Relaxed point defects in Bi4Si3O12 (I-43d)

Each is one defect in a periodic cell, named by the atoms that it adds and removes. Nearby atoms may have rearranged, and its site needn't be the most stable one. Unless it was free, the lattice is the bulk crystal's, which may come from another functional.

O in place of one Si atom (Bi16O49Si11, charge +4), loosely relaxed in r2SCAN:
76
Lattice="0 0 -10.3084 0 10.3084 0 10.3084 0 0" pbc="T T T"
Si 7.611 1.145 -10.281
O 9.204 8.313 -9.865
O 8.862 2.068 -9.759
O 1.366 2.921 -9.73
O 1.474 7.218 -9.749
O 3.268 0.398 -9.541
Bi 1.004 0.78 -9.521
Bi 9.435 4.18 -9.518
O 7.067 0.267 -9.011
O 7.345 4.313 -8.961
O 3.038 4.768 -9.029
Si 0.107 7.734 -8.933
Bi 3.547 6.8 -8.67
O 5.547 6.063 -8.643
Bi 6.804 8.483 -8.484
O 9.82 6.455 -8.129
O 0.661 8.998 -8.043
O 4.57 8.423 -7.903
Si 6.458 5.007 -7.785
O 0.701 1.349 -7.421
O 9.656 3.763 -7.366
O 3.761 0.288 -7.217
O 4.521 1.364 -7.138
O 5.562 3.854 -7.054
Bi 7.112 1.721 -6.829
Bi 3.409 3.55 -6.804
O 7.315 5.799 -6.635
Si 0.043 2.548 -6.532
O 3.188 5.757 -6.52
O 7.056 9.924 -6.352
O 3.074 0.083 -6.098
Bi 9.425 5.928 -6.078
Bi 0.586 9.425 -5.945
O 1.363 7.446 -5.778
O 8.946 8.163 -5.822
O 9.082 1.888 -5.671
O 1.237 3.202 -5.616
Si 2.573 6.555 -5.173
Si 7.709 9.033 -5.141
O 6.388 1.963 -4.789
O 3.942 3.268 -4.727
O 3.828 7.353 -4.494
O 6.489 8.151 -4.519
Bi 6.031 6.018 -4.281
Bi 4.339 9.428 -4.18
O 1.978 5.581 -4.01
O 8.398 9.894 -3.952
Si 5.207 2.645 -3.9
O 8.132 5.835 -3.782
O 2.2 9.592 -3.784
Bi 1.673 3.455 -3.469
O 0.372 1.181 -3.399
Bi 8.579 1.675 -3.404
O 9.885 3.937 -3.253
O 4.594 1.372 -3.007
O 5.833 3.815 -2.97
Si 1.273 0.029 -2.671
Si 9.023 5.159 -2.589
O 5.723 6.583 -2.181
O 4.622 9.156 -1.986
O 9.932 6.354 -1.916
O 0.429 9.181 -1.88
Bi 1.713 6.896 -1.74
Bi 8.637 8.544 -1.658
O 2.154 0.896 -1.594
O 8.139 4.495 -1.373
O 8.179 0.345 -1.275
O 1.912 4.794 -1.231
Si 5.195 7.785 -1.219
Bi 4.19 1.033 -0.951
Bi 6.043 4.33 -0.847
O 3.816 3.103 -0.637
O 6.25 1.986 -0.52
O 3.913 7.13 -0.425
O 6.416 8.283 -0.289
Si 2.51 3.893 -0.031

O in place of one Si atom (Bi16O49Si11, charge -2), loosely relaxed in r2SCAN:
76
Lattice="0 0 -10.3084 0 10.3084 0 10.3084 0 0" pbc="T T T"
Si 2.617 3.909 -10.29
O 1.279 7.087 -9.981
O 9.234 8.446 -9.914
O 9.006 2.166 -9.753
O 1.29 3.054 -9.804
Bi 9.44 4.335 -9.47
Bi 0.902 0.967 -9.424
O 7.107 0.414 -9.132
Si 0.121 7.749 -9.052
O 3.165 4.764 -9.03
O 4.75 8.965 -9.043
O 3.126 1.321 -8.87
O 7.301 4.503 -8.942
Bi 6.756 8.559 -8.673
Bi 3.536 7.227 -8.592
O 5.561 6.394 -8.281
O 0.893 8.893 -8.173
O 9.783 6.541 -8.148
O 3.523 0.563 -7.663
Si 6.413 5.132 -7.722
O 9.705 3.822 -7.361
O 0.564 1.389 -7.346
O 5.471 3.927 -7.141
O 4.393 1.385 -6.865
Bi 6.71 1.684 -6.897
Bi 3.314 3.622 -6.908
O 7.335 5.663 -6.493
Si 10.233 2.579 -6.443
O 6.927 9.905 -6.367
O 3.222 5.72 -6.285
O 3.23 8.798 -6.269
Bi 9.448 6.064 -6.009
Bi 1.237 9.371 -6.025
O 8.873 8.149 -5.884
O 8.95 1.985 -5.615
O 1.109 3.156 -5.488
O 1.188 7.282 -5.436
Si 7.66 8.992 -5.22
Si 2.551 6.457 -5.01
O 6.263 1.967 -4.805
O 3.876 3.299 -4.688
O 6.463 8.033 -4.641
Bi 4.335 9.329 -4.399
Bi 5.993 5.907 -4.328
O 3.71 7.232 -4.136
O 8.244 9.877 -3.979
Si 5.087 2.594 -3.854
O 1.912 5.436 -3.894
O 8.134 5.738 -3.804
O 2.259 9.82 -3.787
Bi 8.541 1.666 -3.458
Bi 1.715 3.368 -3.393
O 0.343 1.177 -3.149
O 9.876 3.863 -3.114
O 5.832 3.775 -2.984
O 4.512 1.396 -2.934
Si 1.323 0.009 -2.554
Si 9.023 5.139 -2.565
O 5.787 6.435 -2.257
O 4.698 8.981 -2.098
O 9.951 6.349 -1.983
O 0.482 9.053 -1.984
Bi 1.826 6.848 -1.763
Bi 8.672 8.52 -1.705
O 8.325 0.371 -1.26
O 2.195 0.62 -1.304
O 8.11 4.605 -1.318
O 2.037 4.763 -1.253
Si 5.236 7.665 -1.313
Bi 5.968 4.324 -0.865
Bi 4.353 0.827 -0.819
O 6.548 2.203 -0.646
O 3.826 3.007 -0.621
O 4.008 6.965 -0.483
O 6.617 8.035 -0.486
Si 7.753 1.288 -0.035

O in place of one Si atom (Bi16O49Si11, charge -4), loosely relaxed in r2SCAN:
76
Lattice="0 0 -10.3084 0 10.3084 0 10.3084 0 0" pbc="T T T"
O 1.213 3.043 -9.978
O 1.186 7.069 -10.026
O 9.126 8.354 -9.915
O 8.881 2.16 -9.708
Bi 1.107 0.906 -9.458
Bi 9.418 4.254 -9.52
O 6.982 0.373 -9.165
O 3.115 1.161 -9.143
O 3.092 4.731 -9.105
Si 0.03 7.679 -9.065
O 7.298 4.51 -9.004
O 4.646 8.904 -8.767
Bi 3.451 7.101 -8.604
Bi 6.668 8.541 -8.616
O 5.481 6.286 -8.361
O 0.776 8.818 -8.154
O 9.729 6.475 -8.139
Si 6.381 5.068 -7.784
O 9.7 3.726 -7.411
O 0.782 1.401 -7.321
O 5.492 3.809 -7.228
Bi 6.87 1.673 -6.877
Bi 3.334 3.535 -6.835
O 4.95 0.73 -6.527
Si 0.047 2.563 -6.469
O 7.259 5.65 -6.546
O 7.356 9.903 -6.487
O 3.205 5.736 -6.387
O 2.978 8.337 -6.107
Bi 9.398 5.916 -5.994
Bi 0.979 9.215 -6.012
O 4.174 1.629 -5.675
O 8.958 8.042 -5.72
O 9.137 1.931 -5.585
O 1.186 3.307 -5.56
O 1.001 7.155 -5.458
Si 2.609 6.7 -5.194
Si 7.732 8.98 -5.209
O 6.52 2.183 -4.788
O 6.442 8.101 -4.738
O 3.962 3.698 -4.642
Bi 4.299 9.398 -4.373
Bi 5.88 5.909 -4.335
Si 5.073 2.576 -4.051
O 3.816 7.212 -4.135
O 8.248 9.895 -3.954
O 1.989 5.612 -3.942
O 8.087 5.735 -3.851
O 2.146 9.637 -3.811
Bi 8.584 1.723 -3.474
Bi 1.819 3.574 -3.443
O 0.382 1.202 -3.222
O 9.91 3.941 -3.225
O 4.5 1.423 -3.06
O 5.815 3.776 -3.033
Si 9.004 5.159 -2.63
Si 1.27 10.302 -2.609
O 5.835 6.48 -2.259
O 4.689 8.991 -2.183
O 9.9 6.389 -2.046
O 0.363 9.103 -1.982
Bi 1.766 6.914 -1.847
Bi 8.571 8.553 -1.697
O 2.19 0.561 -1.398
O 8.12 4.551 -1.398
Si 5.19 7.695 -1.357
O 8.264 0.382 -1.254
O 1.992 4.834 -1.324
Bi 5.942 4.303 -0.962
O 3.763 3.071 -0.786
Bi 4.261 0.906 -0.721
O 6.479 2.21 -0.633
O 3.941 7.031 -0.544
O 6.49 8.135 -0.455
Si 2.55 3.919 -0.071
Si 7.671 1.276 -0.021

O in place of one Si atom (Bi16O49Si11, charge -6), loosely relaxed in r2SCAN:
76
Lattice="0 0 -10.3084 0 10.3084 0 10.3084 0 0" pbc="T T T"
Si 2.665 3.55 -10.255
O 9.065 8.251 -10.071
O 1.053 3.128 -10.038
O 1.199 7.264 -9.76
O 8.868 2.228 -9.705
Bi 9.436 4.297 -9.496
Bi 1.103 0.877 -9.449
O 3.004 1.902 -9.442
O 7.164 0.346 -9.124
O 3.392 4.431 -9.093
Si 10.166 7.754 -8.983
O 7.246 4.632 -8.938
O 4.956 9.133 -8.922
Bi 6.92 8.51 -8.648
Bi 3.538 7.702 -8.355
O 2.342 9.666 -8.427
O 5.615 6.547 -8.091
O 9.596 6.464 -8.135
O 10.229 8.976 -7.948
Si 6.439 5.226 -7.658
O 0.859 1.557 -7.34
O 9.714 3.811 -7.344
O 5.552 3.992 -7.065
Bi 3.446 3.41 -6.995
Bi 6.584 1.673 -6.91
O 4.56 1.447 -6.82
Si 0.052 2.629 -6.422
O 7.39 5.662 -6.397
Bi 1.453 9.514 -6.437
O 3.516 8.705 -6.314
O 6.942 9.814 -6.348
O 3.382 5.59 -6.135
Bi 9.531 6.071 -5.978
O 1.338 7.278 -5.775
O 9.176 1.893 -5.581
O 8.899 8.08 -5.612
O 1.138 3.327 -5.441
Si 7.649 8.974 -5.15
Si 2.589 6.466 -5.053
O 6.456 2.121 -4.762
O 3.92 3.233 -4.557
O 6.465 8.018 -4.515
Bi 4.393 9.355 -4.366
Bi 5.955 5.879 -4.309
O 3.68 7.269 -4.099
O 1.808 5.589 -3.878
O 2.288 9.844 -3.869
O 8.162 9.949 -3.947
Si 5.193 2.57 -3.801
O 8.085 5.758 -3.712
Bi 8.601 1.74 -3.499
Bi 1.794 3.504 -3.351
O 0.411 1.233 -3.136
O 9.873 3.916 -3.073
O 4.773 1.27 -2.947
O 5.908 3.774 -2.932
Si 1.321 10.28 -2.649
Si 8.972 5.139 -2.491
O 5.615 6.349 -2.205
O 0.384 9.04 -2.17
O 4.797 8.975 -2.133
O 9.869 6.341 -1.855
Bi 8.595 8.525 -1.826
Bi 1.851 6.826 -1.513
O 2.21 0.421 -1.351
O 8.285 0.392 -1.256
O 8.042 4.534 -1.295
Si 5.188 7.658 -1.295
O 3.793 3.025 -1.123
O 2.145 4.781 -1.148
Bi 4.329 0.892 -0.77
Bi 5.868 4.314 -0.816
O 6.438 2.18 -0.521
O 6.577 7.937 -0.471
O 3.918 7.166 -0.412
Si 7.716 1.282 -0.007

O in place of one Si atom (Bi16O49Si11, charge +1, atomic moments summing to 0.9 μB), loosely relaxed in r2SCAN:
76
Lattice="0 0 -10.3084 0 10.3084 0 10.3084 0 0" pbc="T T T"
Si 7.686 1.21 -10.304
O 1.343 7.194 -9.878
O 9.165 8.323 -9.947
O 8.944 2.101 -9.688
O 1.319 2.92 -9.687
Bi 0.583 0.877 -9.453
Bi 9.443 4.3 -9.442
O 7.061 0.323 -9.089
O 3.184 4.686 -9.087
Si 0.056 7.735 -9.016
O 7.363 4.307 -8.87
O 2.887 0.631 -8.734
O 5.625 6.183 -8.555
Bi 3.541 6.827 -8.646
Bi 6.804 8.485 -8.577
O 4.69 8.651 -8.267
O 9.769 6.473 -8.165
O 0.574 8.972 -8.075
Si 6.497 5.09 -7.728
O 3.591 0.253 -7.646
O 0.327 1.338 -7.371
O 4.803 1.664 -7.406
O 9.693 3.866 -7.29
Bi 6.894 1.716 -6.866
Bi 3.459 3.441 -6.858
O 5.589 4.029 -6.899
O 7.391 5.884 -6.607
O 2.864 0.131 -6.515
O 3.186 5.678 -6.461
Si 10.238 2.595 -6.414
O 7.039 9.9 -6.38
Bi 9.477 5.986 -6.041
Bi 0.606 9.454 -5.967
O 1.381 7.45 -5.76
O 8.975 8.196 -5.812
O 1.209 3.104 -5.553
O 9.017 2.047 -5.483
Si 2.59 6.511 -5.181
Si 7.712 9.049 -5.158
O 6.33 1.878 -4.751
O 3.908 3.166 -4.719
O 3.818 7.358 -4.518
O 6.552 8.118 -4.509
Bi 6.038 5.998 -4.321
Bi 4.341 9.471 -4.26
O 1.957 5.555 -4.013
O 8.392 9.938 -3.975
Si 5.147 2.548 -3.853
O 8.153 5.755 -3.815
O 2.219 9.77 -3.832
Bi 1.72 3.421 -3.453
Bi 8.584 1.733 -3.367
O 9.906 3.913 -3.183
O 0.4 1.233 -3.116
O 5.794 3.769 -2.98
O 4.544 1.327 -2.934
Si 9.025 5.141 -2.571
Si 1.319 10.299 -2.569
O 5.809 6.465 -2.216
O 4.602 8.944 -2.187
O 0.423 9.033 -2.048
O 9.92 6.352 -1.932
Bi 1.745 6.856 -1.734
Bi 8.621 8.529 -1.739
O 2.19 0.526 -1.29
O 8.13 4.534 -1.337
Si 5.193 7.683 -1.324
O 8.368 0.34 -1.196
O 1.923 4.731 -1.203
Bi 6.009 4.262 -0.868
Bi 4.307 0.826 -0.845
O 6.509 2.13 -0.643
O 3.769 2.928 -0.628
O 3.946 7.036 -0.487
O 6.405 8.279 -0.411
Si 2.545 3.812 -0.011

O in place of one Si atom (Bi16O49Si11, charge +3, atomic moments summing to 0.9 μB), loosely relaxed in r2SCAN:
76
Lattice="0 0 -10.3084 0 10.3084 0 10.3084 0 0" pbc="T T T"
Si 7.606 1.145 -10.283
O 9.207 8.334 -9.867
O 8.85 2.066 -9.755
O 1.373 2.918 -9.761
O 1.454 7.211 -9.782
O 3.321 0.449 -9.499
Bi 1.068 0.765 -9.516
Bi 9.435 4.156 -9.513
O 3.06 4.761 -9.059
O 7.039 0.267 -9.024
O 7.341 4.292 -8.956
Si 0.107 7.74 -8.945
Bi 3.54 6.787 -8.672
O 5.554 6.065 -8.64
Bi 6.763 8.474 -8.464
O 9.818 6.461 -8.142
O 0.696 8.986 -8.05
O 4.54 8.448 -7.947
Si 6.458 5.001 -7.784
O 0.715 1.368 -7.423
O 9.663 3.765 -7.362
O 3.749 0.312 -7.138
O 5.548 3.862 -7.059
O 4.56 1.38 -7.018
Bi 7.049 1.708 -6.853
Bi 3.398 3.512 -6.818
O 7.323 5.787 -6.638
Si 0.031 2.543 -6.52
O 3.175 5.757 -6.545
O 7.04 9.913 -6.344
Bi 9.44 5.951 -6.085
O 3.006 0.136 -6.017
Bi 0.635 9.459 -5.951
O 8.952 8.16 -5.851
O 1.364 7.453 -5.775
O 9.081 1.866 -5.669
O 1.206 3.196 -5.587
Si 2.58 6.554 -5.192
Si 7.724 9.014 -5.153
O 6.389 1.979 -4.786
O 3.952 3.301 -4.728
O 3.827 7.359 -4.515
O 6.521 8.12 -4.53
Bi 6.03 6.017 -4.296
Bi 4.339 9.444 -4.205
O 1.978 5.575 -4.03
O 8.401 9.881 -3.96
Si 5.201 2.654 -3.9
O 8.139 5.819 -3.789
O 2.201 9.551 -3.744
Bi 1.683 3.452 -3.468
O 0.385 1.161 -3.394
Bi 8.584 1.668 -3.44
O 9.891 3.93 -3.227
O 4.58 1.387 -3.008
O 5.84 3.812 -2.961
Si 1.273 0.009 -2.653
Si 9.023 5.157 -2.587
O 5.718 6.601 -2.202
O 4.638 9.178 -1.969
O 9.932 6.355 -1.92
O 0.413 9.172 -1.866
Bi 1.717 6.904 -1.748
O 2.158 0.858 -1.565
Bi 8.615 8.549 -1.643
O 8.131 4.514 -1.365
O 8.158 0.343 -1.281
O 1.907 4.805 -1.242
Si 5.191 7.791 -1.222
Bi 4.21 1.019 -0.951
Bi 6.031 4.342 -0.85
O 3.81 3.108 -0.686
O 6.259 2.008 -0.522
O 3.915 7.119 -0.434
O 6.42 8.251 -0.279
Si 2.517 3.896 -0.056

O in place of one Si atom (Bi16O49Si11, charge -1, atomic moments summing to 0.9 μB), loosely relaxed in r2SCAN:
76
Lattice="0 0 -10.3084 0 10.3084 0 10.3084 0 0" pbc="T T T"
Si 2.618 3.879 -10.289
O 1.266 7.102 -9.955
O 9.188 8.402 -9.917
O 9.034 2.134 -9.758
O 1.332 2.997 -9.741
Bi 0.753 0.956 -9.452
Bi 9.448 4.377 -9.464
O 7.131 0.425 -9.103
O 7.325 4.519 -8.96
O 3.183 4.745 -9.043
Si 0.08 7.733 -9.035
O 4.754 8.981 -8.92
O 3.187 1.354 -8.798
Bi 3.528 7.218 -8.6
Bi 6.777 8.568 -8.648
O 5.57 6.392 -8.299
O 9.751 6.495 -8.157
O 0.775 8.896 -8.128
O 3.727 0.563 -7.802
Si 6.423 5.132 -7.735
O 9.654 3.771 -7.372
O 0.595 1.372 -7.348
O 5.492 3.914 -7.166
Bi 3.34 3.647 -6.95
O 4.489 1.302 -6.948
Bi 6.961 1.732 -6.83
Si 10.259 2.57 -6.452
O 7.326 5.661 -6.493
O 7.031 9.946 -6.364
O 3.193 5.705 -6.308
O 3.084 8.993 -6.289
Bi 9.436 6.017 -5.987
Bi 1.055 9.352 -5.968
O 8.88 8.107 -5.858
O 8.974 1.95 -5.617
O 1.109 3.172 -5.495
O 1.181 7.249 -5.437
Si 7.687 8.991 -5.202
Si 2.545 6.438 -5.012
O 6.306 1.98 -4.8
O 3.889 3.265 -4.736
O 6.457 8.066 -4.656
Bi 4.267 9.367 -4.47
Bi 5.986 5.947 -4.324
O 3.725 7.261 -4.226
O 8.296 9.864 -3.962
Si 5.105 2.613 -3.882
O 1.973 5.432 -3.864
O 8.131 5.745 -3.801
O 2.215 9.805 -3.769
Bi 8.544 1.639 -3.38
Bi 1.719 3.358 -3.396
O 0.339 1.186 -3.113
O 9.884 3.864 -3.137
O 4.518 1.405 -2.97
O 5.815 3.795 -2.996
Si 9.022 5.128 -2.571
Si 1.303 10.303 -2.527
O 5.783 6.475 -2.24
O 4.664 9.015 -2.109
O 9.937 6.342 -1.974
O 0.454 9.049 -1.951
Bi 1.803 6.838 -1.735
Bi 8.647 8.483 -1.707
O 8.332 0.362 -1.259
O 2.183 0.613 -1.285
O 8.118 4.578 -1.325
Si 5.211 7.708 -1.316
O 1.969 4.74 -1.212
Bi 4.352 0.818 -0.918
Bi 5.972 4.319 -0.875
O 6.568 2.201 -0.666
O 3.822 3.003 -0.657
O 3.99 7.015 -0.466
O 6.567 8.118 -0.471
Si 7.747 1.273 -0.033

O in place of one Si atom (Bi16O49Si11, charge -3, atomic moments summing to 0.9 μB), loosely relaxed in r2SCAN:
76
Lattice="0 0 -10.3084 0 10.3084 0 10.3084 0 0" pbc="T T T"
O 1.221 7.103 -10.036
O 1.198 3.052 -9.937
O 9.157 8.399 -9.876
O 8.871 2.196 -9.69
Bi 9.429 4.284 -9.526
Bi 1.05 0.908 -9.438
O 6.967 0.443 -9.137
O 3.069 1.187 -9.117
O 3.087 4.728 -9.093
Si 0.071 7.701 -9.058
O 7.28 4.568 -9.026
O 4.62 8.947 -8.836
Bi 3.432 7.157 -8.611
Bi 6.648 8.61 -8.598
O 5.486 6.354 -8.304
O 9.781 6.477 -8.15
O 0.84 8.814 -8.138
Si 6.371 5.1 -7.783
O 9.663 3.757 -7.415
O 0.69 1.399 -7.32
O 5.459 3.82 -7.287
Bi 3.282 3.607 -6.969
Bi 6.962 1.762 -6.86
O 4.926 0.584 -6.665
Si 0.001 2.588 -6.476
O 7.265 5.606 -6.524
O 3.725 1.119 -6.426
O 3.217 5.727 -6.366
O 7.307 9.997 -6.415
O 3.006 8.3 -6.096
Bi 9.422 5.95 -6.013
Bi 1.051 9.238 -6
O 8.953 8.084 -5.818
O 9.058 1.998 -5.585
O 1.148 3.312 -5.571
O 1.026 7.184 -5.338
Si 2.643 6.694 -5.164
Si 7.767 9.012 -5.209
O 6.394 2.068 -4.786
O 3.947 3.327 -4.789
O 6.486 8.117 -4.729
Bi 5.95 5.976 -4.332
Bi 4.323 9.366 -4.292
O 3.843 7.215 -4.09
Si 5.116 2.609 -3.893
O 2.095 5.552 -3.94
O 8.125 5.75 -3.862
O 8.325 9.874 -3.937
O 2.182 9.667 -3.781
Bi 1.814 3.516 -3.473
Bi 8.599 1.69 -3.42
O 0.384 1.196 -3.221
O 9.921 3.927 -3.205
O 4.515 1.395 -3.027
O 5.76 3.845 -3.01
Si 9.019 5.157 -2.628
Si 1.282 10.305 -2.583
O 5.915 6.518 -2.246
O 4.703 8.989 -2.138
O 9.914 6.382 -2.029
O 0.385 9.099 -1.969
Bi 1.787 6.887 -1.846
Bi 8.599 8.555 -1.652
O 2.18 0.593 -1.371
O 8.112 4.554 -1.409
O 1.97 4.811 -1.312
Si 5.223 7.691 -1.327
O 8.272 0.406 -1.235
Bi 5.963 4.343 -0.896
O 3.766 3.072 -0.757
O 6.483 2.247 -0.652
Bi 4.248 0.912 -0.639
O 3.985 6.984 -0.533
O 6.512 8.14 -0.41
Si 2.538 3.91 -0.062
Si 7.665 1.316 -0.015

O in place of one Si atom (Bi16O49Si11, charge -5, atomic moments summing to 0.9 μB), loosely relaxed in r2SCAN:
76
Lattice="0 0 -10.3084 0 10.3084 0 10.3084 0 0" pbc="T T T"
Si 2.665 3.587 -10.26
O 1.043 3.134 -10.102
O 9.083 8.245 -10.032
O 1.219 7.15 -9.812
O 8.875 2.213 -9.657
Bi 1.039 0.989 -9.486
Bi 9.415 4.316 -9.473
O 2.985 1.917 -9.417
O 7.074 0.371 -9.146
O 3.31 4.48 -9.065
Si 10.228 7.706 -9.024
O 7.248 4.603 -8.925
O 4.839 9.05 -8.849
Bi 6.847 8.561 -8.634
O 2.296 9.608 -8.488
Bi 3.546 7.442 -8.371
O 5.594 6.499 -8.117
O 9.613 6.488 -8.119
O 0.215 8.954 -8.039
Si 6.429 5.189 -7.652
O 0.844 1.568 -7.367
O 9.732 3.841 -7.329
O 5.515 3.973 -7.076
Bi 3.394 3.389 -6.968
Bi 6.52 1.683 -6.893
O 4.499 1.424 -6.747
Si 0.049 2.631 -6.426
O 7.371 5.653 -6.403
O 3.484 8.689 -6.323
Bi 1.499 9.467 -6.297
O 6.899 9.836 -6.328
O 3.303 5.623 -6.212
Bi 9.502 6.073 -5.965
O 1.307 7.317 -5.651
O 8.875 8.114 -5.739
O 9.159 1.903 -5.601
O 1.157 3.288 -5.438
Si 7.653 8.987 -5.164
Si 2.59 6.457 -5.041
O 6.452 2.139 -4.754
O 3.932 3.296 -4.556
O 6.489 8.024 -4.5
Bi 4.414 9.337 -4.359
Bi 5.97 5.882 -4.278
O 3.729 7.229 -4.123
O 8.207 9.934 -3.956
O 1.842 5.554 -3.872
O 2.278 9.787 -3.866
Si 5.189 2.596 -3.8
O 8.116 5.766 -3.728
Bi 8.608 1.743 -3.521
Bi 1.8 3.472 -3.341
O 0.41 1.208 -3.199
O 9.884 3.905 -3.076
O 4.739 1.292 -2.957
O 5.914 3.792 -2.925
Si 1.327 10.289 -2.648
Si 9.005 5.148 -2.501
O 5.685 6.393 -2.186
O 4.689 8.957 -2.124
O 0.414 9.066 -2.091
O 9.924 6.35 -1.896
Bi 8.619 8.553 -1.789
Bi 1.863 6.81 -1.574
O 2.213 0.527 -1.39
O 8.073 4.583 -1.286
Si 5.186 7.677 -1.278
O 8.327 0.398 -1.227
O 2.159 4.769 -1.186
O 3.835 3.05 -1.076
Bi 4.319 0.917 -0.778
Bi 5.898 4.333 -0.82
O 6.477 2.205 -0.57
O 6.554 8.066 -0.467
O 3.964 7.094 -0.377
Si 7.714 1.293 -0.002

O in place of one Bi atom (Bi15O49Si12, charge +1), loosely relaxed in r2SCAN:
76
Lattice="0 0 -10.3084 0 10.3084 0 10.3084 0 0" pbc="T T T"
Si 7.584 1.194 -10.275
Si 2.515 3.813 -10.256
O 1.147 6.942 -9.935
O 9.104 8.364 -9.894
O 8.498 2.323 -9.604
O 1.251 2.827 -9.623
Bi 9.338 4.297 -9.485
O 3.447 0.372 -9.359
O 7.052 0.246 -9.066
O 3.102 4.705 -9.05
O 7.302 4.766 -9.04
Si 0.006 7.689 -9.036
Bi 3.355 6.903 -8.549
Bi 6.946 8.444 -8.521
O 1.658 2.07 -8.39
O 5.442 6.339 -8.345
O 9.613 6.492 -8.152
O 0.783 8.771 -8.142
O 4.857 8.884 -8.101
Si 4.048 10.27 -7.861
O 0.511 1.581 -7.707
Si 6.425 5.206 -7.735
O 4.854 1.25 -7.276
O 9.554 3.891 -7.293
O 5.667 3.905 -7.124
Bi 6.96 1.669 -6.997
Bi 3.547 3.445 -6.842
O 2.964 9.928 -6.685
Si 10.275 2.684 -6.495
O 7.285 5.882 -6.518
O 7.101 9.887 -6.369
O 3.276 5.586 -6.325
Bi 0.886 9.425 -6.16
Bi 9.422 6.046 -6.033
O 8.97 8.161 -5.766
O 9.207 1.796 -5.672
O 1.249 3.178 -5.65
O 1.396 7.357 -5.729
Si 2.598 6.443 -5.111
Si 7.726 9.017 -5.145
O 6.434 1.991 -4.828
O 3.95 3.124 -4.711
O 6.495 8.13 -4.518
O 3.796 7.347 -4.444
Bi 5.981 6.029 -4.311
Bi 4.292 9.459 -4.313
Si 5.232 2.554 -3.893
O 1.983 5.507 -3.925
O 2.184 9.664 -3.877
O 8.322 9.897 -3.911
O 8.07 5.758 -3.808
Bi 8.583 1.687 -3.49
Bi 1.685 3.379 -3.463
O 9.88 3.932 -3.295
O 0.381 1.173 -3.244
O 4.698 1.261 -3.007
O 5.8 3.759 -2.962
Si 8.977 5.117 -2.619
Si 1.302 10.278 -2.641
O 5.657 6.489 -2.136
O 4.606 9.082 -2.055
O 9.845 6.334 -1.967
O 0.47 9.042 -1.974
Bi 1.644 6.806 -1.702
Bi 8.619 8.634 -1.67
O 2.247 0.753 -1.567
O 8.093 4.443 -1.404
O 8.272 0.45 -1.239
O 1.775 4.583 -1.162
Si 5.134 7.738 -1.203
Bi 4.207 0.886 -0.939
Bi 5.989 4.299 -0.886
O 3.745 2.94 -0.581
O 6.179 1.942 -0.54
O 3.863 7.173 -0.359
O 6.393 8.266 -0.329

O in place of one Bi atom (Bi15O49Si12, charge -1), loosely relaxed in r2SCAN:
76
Lattice="0 0 -10.3084 0 10.3084 0 10.3084 0 0" pbc="T T T"
Si 7.671 1.296 -10.294
Si 2.54 3.835 -10.253
O 1.147 6.982 -9.946
O 9.124 8.413 -9.895
O 1.213 2.932 -9.627
O 8.695 2.269 -9.525
Bi 9.353 4.29 -9.513
O 3.324 0.339 -9.144
O 7.008 0.325 -9.144
O 3.087 4.743 -9.034
O 7.305 4.682 -9.019
Si 0.008 7.714 -9.026
Bi 3.378 6.906 -8.568
Bi 6.906 8.517 -8.569
O 1.6 2.002 -8.457
O 5.467 6.349 -8.355
O 9.588 6.523 -8.161
O 0.794 8.747 -8.085
O 4.855 8.887 -7.99
Si 6.426 5.194 -7.751
O 0.469 1.58 -7.69
Si 3.972 10.248 -7.748
O 9.642 3.938 -7.298
O 5.616 3.917 -7.151
O 4.817 1.201 -7.105
Bi 6.924 1.699 -6.987
Bi 3.505 3.424 -6.872
Si 10.279 2.697 -6.489
O 7.3 5.843 -6.536
O 2.955 9.842 -6.523
O 3.154 5.558 -6.39
O 7.156 9.907 -6.396
Bi 0.883 9.422 -6.081
Bi 9.423 6.046 -6.039
O 9.165 1.862 -5.677
O 1.351 7.346 -5.654
O 8.979 8.159 -5.739
O 1.264 3.13 -5.625
Si 7.725 9.019 -5.155
Si 2.586 6.416 -5.121
O 6.472 2.091 -4.859
O 3.955 3.203 -4.76
O 6.518 8.104 -4.555
O 3.82 7.29 -4.525
Bi 5.969 6.006 -4.31
Bi 4.289 9.478 -4.29
Si 5.204 2.545 -3.925
O 2.003 5.474 -3.917
O 2.156 9.645 -3.869
O 8.276 9.922 -3.913
O 8.093 5.699 -3.843
Bi 8.572 1.717 -3.485
Bi 1.722 3.342 -3.438
O 0.362 1.166 -3.316
O 9.917 3.914 -3.257
O 4.652 1.259 -3.123
O 5.756 3.765 -2.983
Si 8.998 5.116 -2.622
Si 1.294 10.307 -2.635
O 5.75 6.469 -2.184
O 4.474 8.875 -2.19
O 9.869 6.354 -2.016
O 0.442 9.057 -1.997
Bi 1.664 6.822 -1.72
Bi 8.62 8.669 -1.676
O 2.208 0.761 -1.564
O 8.124 4.475 -1.395
Si 5.12 7.683 -1.289
O 8.364 0.482 -1.23
O 1.809 4.616 -1.168
Bi 5.972 4.235 -0.877
Bi 4.193 0.761 -0.798
O 6.435 2.147 -0.641
O 3.754 2.939 -0.512
O 3.897 7.057 -0.394
O 6.323 8.305 -0.377
